Relaxed surfaces of Dy2Pt6Ga (C2/m)

Miller indices refer to the conventional cell with roughly a = 9.7 Å, b = 5.6 Å, c = 6.3 Å, beta = 103.8°. A slab's termination, or an adsorbate's site, needn't be the most stable one. Unless it was free, the lattice is the bulk crystal's, which may come from another functional.

A (010) slab (6 Dy, 3 Ga and 18 Pt atoms), relaxed in RPBE:
27
Lattice="6.3308 0 0 2.3346 9.4418 0 0 0 23.7287" pbc="T T F"
Pt 5.28 1.092 7.809
Pt 3.386 8.35 7.809
Dy 1.363 1.405 9.08
Pt 5.323 3.55 9.113
Ga 1.167 4.721 9.072
Pt 3.342 5.892 9.113
Dy 7.302 8.037 9.08
Pt 4.638 1.211 10.409
Pt 4.027 8.231 10.409
Pt 2.879 3.503 10.465
Pt 5.786 5.939 10.465
Ga 0 0 11.864
Pt 2.216 1.224 11.864
Dy 6.272 3.326 11.864
Dy 2.393 6.116 11.864
Pt 6.45 8.218 11.864
Pt 4.638 1.211 13.32
Pt 2.879 3.503 13.264
Pt 5.786 5.939 13.264
Pt 4.027 8.231 13.32
Dy 1.363 1.405 14.649
Pt 5.323 3.55 14.616
Pt 3.342 5.892 14.616
Dy 7.302 8.037 14.649
Ga 1.167 4.721 14.657
Pt 5.28 1.092 15.92
Pt 3.386 8.35 15.92

A (010) slab with CH3 added as an adsorbate (1 C, 6 Dy, 3 Ga, 3 H and 18 Pt atoms), relaxed in RPBE with the first 16 atoms held:
31
Lattice="6.3308 0 0 2.3346 9.4418 0 0 0 23.7287" pbc="T T F"
Pt 5.28 1.092 6.559
Pt 3.386 8.35 6.559
Dy 1.363 1.405 7.83
Ga 1.167 4.721 7.822
Dy 7.302 8.037 7.83
Pt 5.323 3.55 7.863
Pt 3.342 5.892 7.863
Pt 4.638 1.211 9.159
Pt 2.879 3.503 9.215
Pt 5.786 5.939 9.215
Pt 4.027 8.231 9.159
Ga 0 0 10.614
Pt 2.216 1.224 10.614
Dy 6.272 3.326 10.614
Dy 2.393 6.116 10.614
Pt 6.45 8.218 10.614
Pt 2.907 3.519 12.045
Pt 4.014 8.211 11.969
Pt 4.655 1.207 12.059
Pt 5.793 5.926 12.06
Dy 1.452 1.387 13.427
Pt 5.373 3.432 13.385
Ga 1.186 4.717 13.444
Pt 3.324 6 13.423
Dy 7.309 8.08 13.434
Pt 4.551 8.286 14.505
Pt 4.079 1.043 14.733
C 3.59 0.826 16.746
H 3.089 1.758 17.057
H 5.301 9.421 17.067
H 4.564 0.749 17.262

A (010) slab (6 Dy, 3 Ga and 18 Pt atoms), relaxed in RPBE with the first 16 atoms held:
27
Lattice="6.3308 0 0 2.3346 9.4418 0 0 0 23.7287" pbc="T T F"
Pt 5.28 1.092 6.559
Pt 3.386 8.35 6.559
Dy 1.363 1.405 7.83
Ga 1.167 4.721 7.822
Dy 7.302 8.037 7.83
Pt 5.323 3.55 7.863
Pt 3.342 5.892 7.863
Pt 4.638 1.211 9.159
Pt 2.879 3.503 9.215
Pt 5.786 5.939 9.215
Pt 4.027 8.231 9.159
Ga 0 0 10.614
Pt 2.216 1.224 10.614
Dy 6.272 3.326 10.614
Dy 2.393 6.116 10.614
Pt 6.45 8.218 10.614
Pt 4.661 1.216 11.996
Pt 2.899 3.502 12.05
Pt 4.007 8.219 11.988
Pt 5.786 5.94 12.054
Dy 1.39 1.397 13.42
Pt 5.355 3.462 13.406
Ga 1.177 4.718 13.446
Pt 3.329 5.975 13.415
Dy 7.31 8.041 13.423
Pt 4.093 1.063 14.538
Pt 4.563 8.342 14.527
